Relaxed structures from a DFT study of C at the Σ3 (111)[1-10] symmetric tilt grain boundary in fcc Rh

They can include metastable forms and reference structures, such as a clean host or a free molecule. Learned potentials proposed many of the starting structures, and made any amorphous part.

A periodic cell (1 C and 144 Rh atoms), relaxed in r2SCAN with the first 12 atoms held:
145
Lattice="8.0623 4.6548 0 -8.0623 4.6548 0 0 0 26.3366" pbc="T T T"
Rh -0.672 1.163 0
Rh 2.016 1.164 0
Rh -4.703 3.491 0
Rh -2.016 3.491 0
Rh 0.672 3.491 0
Rh 3.359 3.491 0
Rh 6.047 3.491 0
Rh -3.359 5.818 0
Rh -0.672 5.818 0
Rh 2.016 5.818 0
Rh 4.703 5.818 0
Rh 0.672 8.146 0
Rh 0.673 0.39 2.194
Rh -3.359 2.718 2.195
Rh -0.672 2.717 2.196
Rh 2.017 2.717 2.196
Rh 4.704 2.718 2.196
Rh -4.702 5.045 2.196
Rh -2.014 5.045 2.196
Rh 0.673 5.044 2.196
Rh 3.36 5.045 2.196
Rh 6.047 5.045 2.196
Rh -0.671 7.372 2.194
Rh 2.016 7.372 2.194
Rh -2.015 1.945 4.38
Rh 0.673 1.945 4.378
Rh 3.361 1.945 4.38
Rh -6.042 4.273 4.373
Rh -3.356 4.27 4.38
Rh -0.672 4.269 4.38
Rh 2.018 4.269 4.38
Rh 4.702 4.27 4.38
Rh 7.388 4.272 4.373
Rh -2.016 6.597 4.379
Rh 0.673 6.594 4.373
Rh 3.362 6.596 4.378
Rh 0.674 8.151 6.529
Rh -0.679 1.168 6.567
Rh -4.697 3.505 6.568
Rh -2.014 3.496 6.574
Rh 0.674 3.49 6.575
Rh 3.361 3.496 6.574
Rh 6.044 3.504 6.567
Rh -6.035 5.823 6.568
Rh -3.351 5.827 6.575
Rh -0.665 5.816 6.567
Rh 2.013 5.816 6.568
Rh 4.699 5.827 6.575
Rh 0.674 0.471 8.724
Rh -0.734 7.339 8.723
Rh 2.085 7.338 8.724
Rh -3.35 2.731 8.784
Rh -0.679 2.724 8.784
Rh 2.03 2.723 8.784
Rh 4.7 2.73 8.784
Rh -2.009 5.039 8.784
Rh 0.675 5.009 8.765
Rh 3.359 5.039 8.784
Rh -4.665 5.069 8.765
Rh 6.014 5.07 8.765
C 0.675 8.153 9.885
Rh -2.009 1.957 10.976
Rh 0.675 1.988 10.996
Rh 3.359 1.958 10.976
Rh -5.978 4.312 11.039
Rh -3.349 4.265 10.976
Rh -0.679 4.273 10.977
Rh 2.03 4.272 10.976
Rh 4.7 4.266 10.977
Rh 7.328 4.313 11.038
Rh 0.676 6.525 11.038
Rh -2.047 6.581 10.996
Rh 3.398 6.581 10.996
Rh -0.666 1.178 13.2
Rh 2.016 1.178 13.2
Rh -4.695 3.493 13.2
Rh -2.013 3.498 13.19
Rh 0.675 3.503 13.19
Rh 3.362 3.498 13.19
Rh 6.045 3.492 13.199
Rh -3.361 5.823 13.19
Rh -0.677 5.824 13.199
Rh 2.026 5.824 13.2
Rh 4.711 5.824 13.19
Rh 0.675 8.153 13.237
Rh -2.01 1.949 15.388
Rh 0.676 1.949 15.395
Rh 3.364 1.949 15.388
Rh -6.039 4.277 15.397
Rh -3.354 4.274 15.388
Rh -0.668 4.275 15.389
Rh 2.022 4.275 15.388
Rh 4.707 4.274 15.389
Rh 7.392 4.277 15.396
Rh -2.013 6.601 15.395
Rh 0.677 6.599 15.396
Rh 3.366 6.601 15.395
Rh 0.676 0.396 17.576
Rh -3.354 2.722 17.575
Rh -0.669 2.724 17.575
Rh 2.02 2.724 17.575
Rh 4.705 2.722 17.575
Rh -2.013 5.048 17.575
Rh 0.676 5.048 17.574
Rh 3.364 5.048 17.575
Rh -4.698 5.05 17.574
Rh 6.049 5.05 17.574
Rh -0.67 7.376 17.576
Rh 2.021 7.376 17.576
Rh -0.668 1.17 19.767
Rh 2.019 1.17 19.767
Rh -4.699 3.498 19.767
Rh -2.012 3.497 19.767
Rh 0.676 3.497 19.767
Rh 3.363 3.497 19.767
Rh 6.05 3.497 19.767
Rh -3.355 5.825 19.768
Rh -0.668 5.824 19.767
Rh 2.019 5.824 19.767
Rh 4.706 5.825 19.767
Rh 0.675 8.152 19.766
Rh -2.013 1.944 21.958
Rh 0.675 1.944 21.959
Rh 3.362 1.944 21.958
Rh -6.044 4.272 21.958
Rh -3.356 4.272 21.958
Rh -0.669 4.271 21.958
Rh 2.019 4.271 21.958
Rh 4.706 4.272 21.958
Rh 7.393 4.272 21.958
Rh -2.012 6.599 21.959
Rh 0.675 6.599 21.958
Rh 3.362 6.599 21.959
Rh 0.673 0.39 24.141
Rh -3.359 2.718 24.141
Rh -0.671 2.717 24.141
Rh 2.017 2.717 24.141
Rh 4.704 2.717 24.142
Rh -4.702 5.045 24.141
Rh -2.014 5.045 24.141
Rh 0.673 5.045 24.141
Rh 3.36 5.045 24.141
Rh 6.048 5.045 24.141
Rh -0.671 7.372 24.142
Rh 2.016 7.372 24.141

A periodic cell (1 C and 144 Rh atoms), relaxed in r2SCAN with the first 12 atoms held:
145
Lattice="8.0623 4.6548 0 -8.0623 4.6548 0 0 0 26.3366" pbc="T T T"
Rh -0.672 1.163 0
Rh 2.016 1.164 0
Rh -4.703 3.491 0
Rh -2.016 3.491 0
Rh 0.672 3.491 0
Rh 3.359 3.491 0
Rh 6.047 3.491 0
Rh -3.359 5.818 0
Rh -0.672 5.818 0
Rh 2.016 5.818 0
Rh 4.703 5.818 0
Rh 0.672 8.146 0
Rh 0.672 0.389 2.194
Rh -3.359 2.716 2.195
Rh -0.672 2.717 2.194
Rh 2.016 2.716 2.193
Rh 4.703 2.717 2.194
Rh -4.703 5.044 2.194
Rh -2.016 5.044 2.194
Rh 0.672 5.044 2.194
Rh 3.36 5.044 2.194
Rh 6.047 5.044 2.195
Rh -0.672 7.371 2.195
Rh 2.016 7.37 2.194
Rh -2.015 1.943 4.377
Rh 0.672 1.942 4.376
Rh 3.359 1.942 4.375
Rh -6.047 4.268 4.377
Rh -3.361 4.269 4.376
Rh -0.673 4.27 4.377
Rh 2.016 4.269 4.376
Rh 4.704 4.27 4.377
Rh 7.392 4.269 4.377
Rh -2.016 6.597 4.376
Rh 0.671 6.595 4.377
Rh 3.36 6.596 4.376
Rh -0.673 1.166 6.567
Rh -4.701 3.493 6.57
Rh -2.017 3.494 6.57
Rh 0.669 3.496 6.563
Rh 3.364 3.497 6.562
Rh 6.049 3.494 6.569
Rh -6.046 5.818 6.563
Rh -3.357 5.821 6.567
Rh -0.672 5.824 6.57
Rh 2.016 5.824 6.567
Rh 4.704 5.824 6.569
Rh 0.671 8.147 6.57
Rh 2.017 2.72 8.717
Rh -3.358 2.719 8.763
Rh -0.677 2.73 8.755
Rh 4.71 2.73 8.755
Rh -7.384 5.037 8.755
Rh -4.707 5.036 8.755
Rh 0.661 5.048 8.755
Rh 3.373 5.047 8.755
Rh -2.022 5.051 8.764
Rh 6.056 5.052 8.763
Rh -0.671 7.375 8.763
Rh 2.017 7.366 8.764
Rh 0.601 1.903 10.896
Rh -6.047 4.23 10.95
Rh -0.707 4.292 10.95
Rh 4.738 4.291 10.95
Rh 2.015 4.354 10.896
Rh -4.631 6.556 10.896
Rh -2.025 1.953 10.965
Rh -3.362 4.258 10.966
Rh -2.006 6.607 10.966
Rh 0.659 6.602 10.966
Rh 3.372 6.602 10.966
Rh -0.669 8.913 10.965
C 2.017 2.72 12.018
Rh -0.703 1.15 13.19
Rh -4.699 3.497 13.181
Rh -2.016 3.489 13.18
Rh 0.616 3.527 13.219
Rh 3.413 3.527 13.219
Rh -6.048 5.758 13.219
Rh -3.33 5.805 13.19
Rh -0.668 5.825 13.181
Rh 4.698 5.826 13.18
Rh 2.015 5.857 13.19
Rh -2.015 8.144 13.18
Rh 0.666 8.152 13.18
Rh -2.014 1.947 15.39
Rh 0.667 1.941 15.407
Rh -6.045 4.256 15.414
Rh -3.359 4.271 15.389
Rh -0.684 4.28 15.414
Rh 2.018 4.281 15.406
Rh 4.719 4.28 15.415
Rh 7.395 4.271 15.39
Rh -4.694 6.596 15.406
Rh -2.013 6.603 15.39
Rh 0.671 6.599 15.389
Rh 3.364 6.598 15.39
Rh 0.674 0.391 17.578
Rh -3.358 2.72 17.576
Rh -0.672 2.721 17.578
Rh 2.017 2.72 17.578
Rh 4.706 2.721 17.578
Rh -4.702 5.045 17.577
Rh 0.671 5.048 17.577
Rh 3.362 5.048 17.578
Rh -2.02 5.051 17.586
Rh 6.054 5.051 17.585
Rh -0.671 7.375 17.576
Rh 2.017 7.368 17.586
Rh -0.671 1.167 19.768
Rh 2.017 1.167 19.768
Rh -4.701 3.495 19.771
Rh -2.014 3.495 19.771
Rh 0.673 3.495 19.768
Rh 3.361 3.495 19.769
Rh 6.049 3.495 19.771
Rh -3.357 5.822 19.768
Rh -0.671 5.823 19.771
Rh 2.017 5.823 19.768
Rh 4.705 5.823 19.771
Rh 0.673 8.15 19.771
Rh -2.014 1.943 21.961
Rh 0.674 1.943 21.959
Rh 3.36 1.943 21.959
Rh -6.045 4.27 21.961
Rh -3.359 4.27 21.961
Rh -0.671 4.27 21.961
Rh 2.017 4.269 21.959
Rh 4.705 4.27 21.961
Rh 7.393 4.27 21.961
Rh -2.014 6.598 21.961
Rh 0.673 6.597 21.961
Rh 3.361 6.597 21.961
Rh 0.672 0.389 24.142
Rh -3.36 2.716 24.143
Rh -0.672 2.716 24.142
Rh 2.016 2.716 24.144
Rh 4.703 2.716 24.142
Rh -4.703 5.044 24.142
Rh -2.016 5.044 24.143
Rh 0.672 5.044 24.142
Rh 3.359 5.043 24.142
Rh 6.047 5.044 24.143
Rh -0.672 7.371 24.143
Rh 2.015 7.371 24.143

A periodic cell (1 C and 144 Rh atoms), relaxed in r2SCAN with the first 12 atoms held:
145
Lattice="8.0623 4.6548 0 -8.0623 4.6548 0 0 0 26.3366" pbc="T T T"
Rh -0.672 1.163 0
Rh 2.016 1.164 0
Rh -4.703 3.491 0
Rh -2.016 3.491 0
Rh 0.672 3.491 0
Rh 3.359 3.491 0
Rh 6.047 3.491 0
Rh -3.359 5.818 0
Rh -0.672 5.818 0
Rh 2.016 5.818 0
Rh 4.703 5.818 0
Rh 0.672 8.146 0
Rh 0.672 0.388 2.191
Rh -3.36 2.714 2.193
Rh -0.674 2.715 2.192
Rh 2.014 2.715 2.191
Rh 4.702 2.715 2.191
Rh -4.704 5.042 2.191
Rh -2.018 5.043 2.191
Rh 0.67 5.043 2.193
Rh 3.358 5.041 2.191
Rh 6.047 5.043 2.192
Rh -0.672 7.37 2.192
Rh 2.015 7.368 2.192
Rh -2.018 1.939 4.376
Rh 0.668 1.94 4.372
Rh 3.357 1.938 4.37
Rh -6.049 4.264 4.372
Rh -3.361 4.264 4.372
Rh -0.679 4.268 4.37
Rh 2.012 4.267 4.372
Rh 4.702 4.267 4.372
Rh 7.393 4.269 4.371
Rh -2.016 6.594 4.371
Rh 0.67 6.593 4.376
Rh 3.357 6.588 4.37
Rh -4.706 3.477 6.549
Rh 0.657 3.496 6.549
Rh 6.056 3.497 6.548
Rh -0.674 1.163 6.569
Rh 2.01 1.161 6.554
Rh -2.019 3.49 6.569
Rh 3.357 3.494 6.554
Rh -3.358 5.815 6.554
Rh -0.675 5.818 6.569
Rh 2.013 5.817 6.569
Rh 4.7 5.817 6.569
Rh 0.67 8.145 6.569
Rh 1.971 2.738 8.701
Rh 4.743 2.739 8.7
Rh -4.706 4.993 8.701
Rh 0.675 0.39 8.77
Rh -3.361 2.706 8.762
Rh -0.683 2.717 8.763
Rh -2.025 5.045 8.771
Rh 0.663 5.046 8.762
Rh 3.356 5.034 8.771
Rh 6.051 5.047 8.763
Rh -0.667 7.372 8.763
Rh 2.011 7.361 8.763
Rh 3.356 1.938 10.68
Rh -2.02 1.938 10.953
Rh 0.657 1.944 10.954
Rh -6.051 4.253 10.954
Rh -3.364 4.253 10.954
Rh -0.679 4.266 10.963
Rh 2.001 4.271 10.954
Rh 4.709 4.271 10.954
Rh 7.389 4.267 10.962
Rh -2.009 6.598 10.954
Rh 0.668 6.592 10.953
Rh 3.354 6.589 10.963
C 3.349 1.934 12.512
Rh -0.712 1.163 13.17
Rh -4.71 3.474 13.178
Rh -2.008 3.459 13.171
Rh 0.653 3.494 13.178
Rh 6.053 3.495 13.178
Rh -0.645 5.818 13.17
Rh 1.992 5.842 13.171
Rh 4.715 5.843 13.17
Rh 0.651 8.113 13.17
Rh 1.873 1.082 13.293
Rh 3.353 3.642 13.291
Rh -3.233 5.739 13.291
Rh -2.02 1.938 15.399
Rh 3.355 1.938 15.443
Rh 0.651 1.951 15.422
Rh -6.047 4.244 15.422
Rh -3.367 4.244 15.421
Rh -0.681 4.268 15.392
Rh 1.992 4.272 15.421
Rh 4.719 4.272 15.42
Rh 7.392 4.268 15.393
Rh -2.004 6.606 15.42
Rh 0.668 6.593 15.399
Rh 3.356 6.586 15.392
Rh 0.666 0.385 17.588
Rh -3.363 2.707 17.588
Rh -0.682 2.716 17.589
Rh 2.008 2.716 17.591
Rh 4.703 2.716 17.591
Rh -4.707 5.036 17.591
Rh -2.018 5.04 17.588
Rh 0.663 5.044 17.588
Rh 3.355 5.043 17.588
Rh 6.047 5.044 17.588
Rh -0.671 7.371 17.588
Rh 2.011 7.362 17.588
Rh -0.674 1.164 19.778
Rh 2.012 1.162 19.775
Rh -4.706 3.488 19.777
Rh -2.021 3.49 19.778
Rh 0.667 3.49 19.777
Rh 3.356 3.49 19.776
Rh 6.044 3.49 19.776
Rh -3.362 5.817 19.776
Rh -0.676 5.818 19.778
Rh 2.012 5.815 19.778
Rh 4.701 5.816 19.778
Rh 0.67 8.144 19.778
Rh -2.017 1.939 21.966
Rh 0.671 1.94 21.965
Rh 3.357 1.939 21.964
Rh -6.048 4.266 21.965
Rh -3.362 4.266 21.965
Rh -0.675 4.267 21.966
Rh 2.013 4.266 21.965
Rh 4.702 4.266 21.965
Rh 7.39 4.267 21.966
Rh -2.018 6.594 21.965
Rh 0.67 6.593 21.966
Rh 3.358 6.592 21.966
Rh 0.671 0.387 24.145
Rh -3.361 2.714 24.145
Rh -0.674 2.714 24.145
Rh 2.014 2.714 24.144
Rh 4.701 2.714 24.144
Rh -4.705 5.042 24.145
Rh -2.018 5.042 24.145
Rh 0.67 5.042 24.145
Rh 3.357 5.041 24.145
Rh 6.045 5.042 24.145
Rh -0.673 7.37 24.145
Rh 2.014 7.369 24.145

A periodic cell (1 C and 144 Rh atoms), relaxed in r2SCAN with the first 12 atoms held:
145
Lattice="8.0623 4.6548 0 -8.0623 4.6548 0 0 0 26.3366" pbc="T T T"
Rh -0.672 1.163 0
Rh 2.016 1.164 0
Rh -4.703 3.491 0
Rh -2.016 3.491 0
Rh 0.672 3.491 0
Rh 3.359 3.491 0
Rh 6.047 3.491 0
Rh -3.359 5.818 0
Rh -0.672 5.818 0
Rh 2.016 5.818 0
Rh 4.703 5.818 0
Rh 0.672 8.146 0
Rh 0.67 0.387 2.192
Rh -3.364 2.716 2.192
Rh -0.675 2.715 2.193
Rh 2.015 2.714 2.193
Rh 4.704 2.716 2.193
Rh -4.704 5.042 2.193
Rh -2.018 5.041 2.197
Rh 0.67 5.038 2.192
Rh 3.357 5.041 2.197
Rh 6.044 5.042 2.193
Rh -0.674 7.367 2.193
Rh 2.014 7.367 2.193
Rh -2.028 1.942 4.366
Rh 0.668 1.941 4.369
Rh 3.365 1.942 4.365
Rh -6.047 4.263 4.369
Rh -3.363 4.265 4.381
Rh -0.676 4.264 4.381
Rh 2.012 4.264 4.381
Rh 4.7 4.265 4.381
Rh 7.384 4.263 4.369
Rh -2.018 6.591 4.381
Rh 0.668 6.581 4.366
Rh 3.355 6.591 4.381
Rh -0.707 1.178 6.528
Rh 2.042 1.178 6.529
Rh 0.668 8.107 6.528
Rh -4.711 3.49 6.578
Rh -2.025 3.491 6.575
Rh 0.667 3.483 6.578
Rh 3.359 3.492 6.575
Rh 6.045 3.49 6.578
Rh -3.358 5.817 6.575
Rh -0.678 5.81 6.575
Rh 2.012 5.809 6.575
Rh 4.693 5.816 6.575
Rh 0.667 0.384 8.543
Rh -3.367 2.713 8.78
Rh -0.692 2.724 8.77
Rh 2.025 2.724 8.77
Rh 4.7 2.713 8.78
Rh -4.69 5.045 8.77
Rh -2.021 5.038 8.78
Rh 0.667 5.036 8.78
Rh 3.353 5.039 8.78
Rh 6.023 5.045 8.771
Rh -0.681 7.347 8.771
Rh 2.014 7.347 8.77
C -7.397 5.038 10.393
Rh -2.035 1.942 10.978
Rh 3.365 1.942 10.978
Rh -3.329 4.253 10.979
Rh -0.69 4.298 10.98
Rh 2.02 4.299 10.979
Rh 4.659 4.253 10.98
Rh -2.049 6.562 10.98
Rh 0.665 6.575 10.978
Rh 3.378 6.561 10.98
Rh 0.664 2.122 11.062
Rh -5.892 4.167 11.062
Rh 7.222 4.169 11.062
Rh -0.684 1.161 13.224
Rh 2.012 1.161 13.223
Rh -4.682 3.47 13.238
Rh -2.013 3.485 13.195
Rh 0.665 3.519 13.238
Rh 3.34 3.485 13.195
Rh -3.373 5.804 13.195
Rh -0.685 5.822 13.195
Rh 2.013 5.822 13.195
Rh 4.7 5.804 13.195
Rh -2.052 8.124 13.238
Rh 0.664 8.135 13.224
Rh -2.022 1.936 15.399
Rh 0.667 1.939 15.402
Rh 3.355 1.936 15.399
Rh -6.049 4.262 15.402
Rh -3.359 4.265 15.407
Rh -0.681 4.267 15.407
Rh 2.015 4.267 15.407
Rh 4.693 4.264 15.407
Rh -2.022 6.586 15.407
Rh 0.667 6.59 15.399
Rh 3.356 6.585 15.407
Rh -0.68 8.916 15.402
Rh 0.666 0.384 17.583
Rh -3.363 2.71 17.583
Rh -0.678 2.712 17.584
Rh 2.01 2.712 17.583
Rh 4.696 2.71 17.583
Rh -4.708 5.038 17.583
Rh -2.021 5.038 17.587
Rh 0.667 5.041 17.583
Rh 3.354 5.039 17.587
Rh 6.04 5.038 17.584
Rh -0.678 7.365 17.584
Rh 2.011 7.365 17.584
Rh -0.676 1.161 19.772
Rh 2.012 1.161 19.772
Rh -4.708 3.488 19.773
Rh -2.02 3.488 19.775
Rh 0.668 3.487 19.773
Rh 3.355 3.487 19.775
Rh 6.043 3.488 19.774
Rh -3.364 5.816 19.775
Rh -0.675 5.815 19.775
Rh 2.011 5.815 19.775
Rh 4.699 5.816 19.775
Rh 0.668 8.143 19.772
Rh -2.018 1.938 21.963
Rh 0.669 1.938 21.963
Rh 3.357 1.938 21.963
Rh -6.049 4.265 21.963
Rh -3.362 4.265 21.963
Rh -0.674 4.265 21.963
Rh 2.013 4.265 21.963
Rh 4.701 4.265 21.963
Rh 7.388 4.265 21.963
Rh -2.018 6.592 21.963
Rh 0.67 6.593 21.963
Rh 3.357 6.592 21.963
Rh 0.67 0.386 24.143
Rh -3.362 2.714 24.144
Rh -0.674 2.713 24.144
Rh 2.014 2.713 24.143
Rh 4.701 2.714 24.144
Rh -4.705 5.041 24.143
Rh -2.018 5.041 24.144
Rh 0.67 5.041 24.144
Rh 3.357 5.041 24.144
Rh 6.045 5.041 24.144
Rh -0.674 7.369 24.144
Rh 2.013 7.369 24.144

A periodic cell (1 C and 144 Rh atoms), relaxed in r2SCAN with the first 12 atoms held:
145
Lattice="8.0623 4.6548 0 -8.0623 4.6548 0 0 0 26.3366" pbc="T T T"
Rh -0.672 1.163 0
Rh 2.016 1.164 0
Rh -4.703 3.491 0
Rh -2.016 3.491 0
Rh 0.672 3.491 0
Rh 3.359 3.491 0
Rh 6.047 3.491 0
Rh -3.359 5.818 0
Rh -0.672 5.818 0
Rh 2.016 5.818 0
Rh 4.703 5.818 0
Rh 0.672 8.146 0
Rh 0.671 0.387 2.192
Rh -3.361 2.714 2.193
Rh -0.674 2.715 2.193
Rh 2.015 2.714 2.192
Rh 4.702 2.715 2.193
Rh -4.705 5.043 2.192
Rh -2.017 5.043 2.193
Rh 0.67 5.041 2.193
Rh 3.358 5.041 2.193
Rh 6.046 5.042 2.193
Rh -0.673 7.369 2.193
Rh 2.014 7.368 2.193
Rh -2.02 1.938 4.375
Rh 0.669 1.938 4.372
Rh 3.356 1.938 4.373
Rh -6.05 4.266 4.372
Rh -3.364 4.266 4.373
Rh -0.675 4.266 4.375
Rh 2.013 4.263 4.373
Rh 4.701 4.266 4.375
Rh 7.39 4.267 4.373
Rh -2.017 6.593 4.375
Rh 0.669 6.592 4.375
Rh 3.357 6.593 4.375
Rh -0.678 1.164 6.562
Rh 2.013 1.162 6.563
Rh -4.708 3.485 6.562
Rh -2.028 3.494 6.557
Rh 0.664 3.49 6.562
Rh 3.359 3.49 6.562
Rh 6.053 3.495 6.558
Rh -3.36 5.819 6.562
Rh -0.676 5.816 6.571
Rh 2.012 5.806 6.557
Rh 4.699 5.817 6.571
Rh 0.669 8.14 6.562
Rh 0.664 0.384 8.738
Rh -0.705 2.729 8.724
Rh 2.011 2.717 8.739
Rh 4.728 2.73 8.723
Rh -4.704 5.038 8.739
Rh 2.011 7.335 8.723
Rh -3.373 2.715 8.767
Rh -2.027 5.049 8.766
Rh 0.665 5.031 8.767
Rh 3.359 5.03 8.766
Rh 6.05 5.049 8.767
Rh -0.665 7.37 8.767
Rh 0.509 2.029 10.892
Rh 3.512 2.028 10.89
Rh -6.051 4.081 10.892
Rh -2.056 1.945 10.966
Rh -3.353 4.257 10.97
Rh -0.702 4.291 10.966
Rh 2.01 4.278 10.97
Rh 4.723 4.291 10.966
Rh 7.374 4.257 10.97
Rh -1.985 6.6 10.966
Rh 0.656 6.556 10.966
Rh 3.365 6.557 10.966
C 2.01 1.161 11.575
Rh -0.69 1.159 13.193
Rh -4.702 3.477 13.194
Rh -2.024 3.489 13.182
Rh 0.66 3.499 13.194
Rh 3.359 3.499 13.193
Rh 6.043 3.489 13.183
Rh -3.353 5.814 13.193
Rh -0.678 5.815 13.18
Rh 2.01 5.812 13.182
Rh 4.697 5.816 13.18
Rh 0.658 8.132 13.193
Rh 2.011 1.161 13.428
Rh -2.024 1.938 15.392
Rh 0.635 1.957 15.444
Rh 3.39 1.957 15.443
Rh -6.051 4.226 15.444
Rh -3.365 4.266 15.391
Rh -0.678 4.269 15.393
Rh 2.012 4.262 15.391
Rh 4.703 4.269 15.392
Rh 7.389 4.266 15.392
Rh -2.014 6.593 15.392
Rh 0.666 6.588 15.392
Rh 3.358 6.588 15.393
Rh 0.664 0.383 17.59
Rh -3.364 2.712 17.579
Rh -0.687 2.719 17.595
Rh 2.012 2.717 17.59
Rh 4.709 2.719 17.596
Rh -4.703 5.039 17.59
Rh -2.019 5.041 17.579
Rh 0.667 5.04 17.579
Rh 3.356 5.04 17.579
Rh 6.043 5.041 17.579
Rh -0.676 7.367 17.579
Rh 2.011 7.355 17.595
Rh -0.676 1.163 19.775
Rh 2.013 1.162 19.775
Rh -4.706 3.488 19.775
Rh -2.022 3.492 19.776
Rh 0.668 3.49 19.775
Rh 3.358 3.49 19.775
Rh 6.047 3.491 19.776
Rh -3.361 5.818 19.775
Rh -0.675 5.817 19.771
Rh 2.013 5.813 19.776
Rh 4.7 5.817 19.771
Rh 0.669 8.143 19.775
Rh -2.018 1.94 21.963
Rh 0.67 1.939 21.964
Rh 3.358 1.939 21.963
Rh -6.048 4.266 21.963
Rh -3.362 4.267 21.964
Rh -0.674 4.267 21.963
Rh 2.014 4.265 21.964
Rh 4.703 4.266 21.963
Rh 7.39 4.267 21.965
Rh -2.016 6.594 21.963
Rh 0.671 6.592 21.963
Rh 3.358 6.593 21.963
Rh 0.671 0.387 24.144
Rh -3.361 2.714 24.144
Rh -0.674 2.714 24.144
Rh 2.014 2.714 24.144
Rh 4.702 2.714 24.144
Rh -4.705 5.042 24.144
Rh -2.017 5.042 24.144
Rh 0.67 5.042 24.144
Rh 3.358 5.041 24.144
Rh 6.045 5.042 24.144
Rh -0.673 7.369 24.144
Rh 2.014 7.369 24.144

A periodic cell (1 C and 143 Rh atoms), relaxed in r2SCAN with the first 12 atoms held:
144
Lattice="8.0623 4.6548 0 -8.0623 4.6548 0 0 0 26.3366" pbc="T T T"
Rh -0.672 1.163 0
Rh 2.016 1.164 0
Rh -4.703 3.491 0
Rh -2.016 3.491 0
Rh 0.672 3.491 0
Rh 3.359 3.491 0
Rh 6.047 3.491 0
Rh -3.359 5.818 0
Rh -0.672 5.818 0
Rh 2.016 5.818 0
Rh 4.703 5.818 0
Rh 0.672 8.146 0
Rh 0.67 0.386 2.199
Rh -3.362 2.713 2.199
Rh -0.675 2.714 2.199
Rh 2.013 2.713 2.199
Rh -4.707 5.04 2.199
Rh -2.018 5.041 2.199
Rh 0.671 5.041 2.201
Rh 3.357 5.04 2.199
Rh 6.045 5.042 2.201
Rh -3.361 7.368 2.199
Rh -0.674 7.368 2.2
Rh 2.014 7.369 2.2
Rh -2.02 1.936 4.389
Rh 0.664 1.935 4.386
Rh 3.351 1.936 4.379
Rh -6.058 4.259 4.395
Rh -3.366 4.26 4.379
Rh -0.675 4.263 4.385
Rh 2.01 4.263 4.389
Rh 4.699 4.265 4.385
Rh 7.385 4.265 4.386
Rh -2.016 6.593 4.383
Rh 0.669 6.59 4.386
Rh 3.353 6.589 4.386
Rh -3.362 5.816 6.541
Rh -0.677 1.157 6.585
Rh 2.011 1.17 6.58
Rh -4.699 3.482 6.58
Rh -2.028 3.478 6.573
Rh 0.658 3.492 6.585
Rh 3.343 3.485 6.573
Rh -0.679 5.819 6.584
Rh 2.008 5.816 6.585
Rh 4.697 5.804 6.585
Rh -2.018 8.137 6.584
Rh 0.671 8.144 6.586
Rh -4.757 5.01 8.747
Rh 0.663 0.389 8.796
Rh -3.362 2.671 8.773
Rh -0.686 2.709 8.792
Rh 1.977 2.733 8.773
Rh 4.725 2.778 8.768
Rh -1.949 5.029 8.767
Rh 3.348 5.032 8.792
Rh 6.059 5.035 8.802
Rh 0.673 5.055 8.802
Rh -0.654 7.379 8.794
Rh 2.013 7.36 8.796
C -3.34 5.828 9.903
Rh -2.029 1.932 10.979
Rh 0.649 1.922 10.975
Rh 3.343 1.974 11.039
Rh -6.098 4.236 10.994
Rh -3.336 4.233 11.039
Rh -0.664 4.279 11.002
Rh 2.004 4.257 10.979
Rh 4.719 4.266 11.002
Rh 0.608 6.581 10.982
Rh 3.334 6.581 10.975
Rh -0.714 8.871 10.982
Rh -0.706 5.826 13.148
Rh -2.025 8.11 13.148
Rh -0.688 1.153 13.177
Rh -4.719 3.488 13.18
Rh -2.013 3.486 13.185
Rh 0.669 3.487 13.18
Rh 3.358 3.493 13.185
Rh -6.057 5.804 13.18
Rh -3.347 5.824 13.201
Rh 1.999 5.808 13.177
Rh 4.699 5.816 13.18
Rh 0.65 8.132 13.171
Rh -2.02 1.936 15.376
Rh 0.667 1.933 15.373
Rh -6.054 4.261 15.38
Rh -3.365 4.262 15.379
Rh -0.673 4.266 15.375
Rh 2.012 4.263 15.376
Rh 4.703 4.264 15.375
Rh -4.709 6.589 15.379
Rh -2.018 6.592 15.356
Rh 0.665 6.589 15.371
Rh 3.352 6.591 15.373
Rh -0.679 8.916 15.371
Rh 0.662 0.382 17.559
Rh -3.365 2.712 17.558
Rh -0.677 2.712 17.558
Rh 2.011 2.71 17.558
Rh -4.709 5.038 17.565
Rh -2.02 5.04 17.562
Rh 0.666 5.039 17.564
Rh 3.355 5.038 17.558
Rh 6.042 5.038 17.564
Rh -3.363 7.366 17.562
Rh -0.679 7.364 17.56
Rh 2.007 7.363 17.559
Rh -0.677 1.161 19.755
Rh 2.01 1.16 19.755
Rh -4.708 3.487 19.755
Rh -2.021 3.488 19.755
Rh 0.667 3.487 19.756
Rh 3.355 3.487 19.755
Rh -3.364 5.814 19.757
Rh -0.677 5.815 19.757
Rh 2.011 5.814 19.755
Rh 4.698 5.815 19.756
Rh -2.02 8.142 19.757
Rh 0.667 8.142 19.756
Rh -2.018 1.937 21.949
Rh 0.669 1.937 21.95
Rh -6.05 4.264 21.95
Rh 2.013 4.264 21.949
Rh 3.357 6.592 21.95
Rh 3.356 1.937 21.951
Rh -3.362 4.264 21.951
Rh -0.675 4.264 21.952
Rh 4.7 4.264 21.952
Rh 7.388 4.265 21.952
Rh -2.018 6.592 21.951
Rh 0.669 6.592 21.952
Rh 0.67 0.387 24.137
Rh -3.361 2.713 24.137
Rh -0.674 2.713 24.137
Rh 2.013 2.714 24.137
Rh -4.705 5.041 24.138
Rh -2.018 5.041 24.138
Rh 0.67 5.041 24.138
Rh 3.357 5.041 24.137
Rh 6.045 5.041 24.138
Rh -3.361 7.368 24.138
Rh -0.673 7.369 24.137
Rh 2.014 7.368 24.137
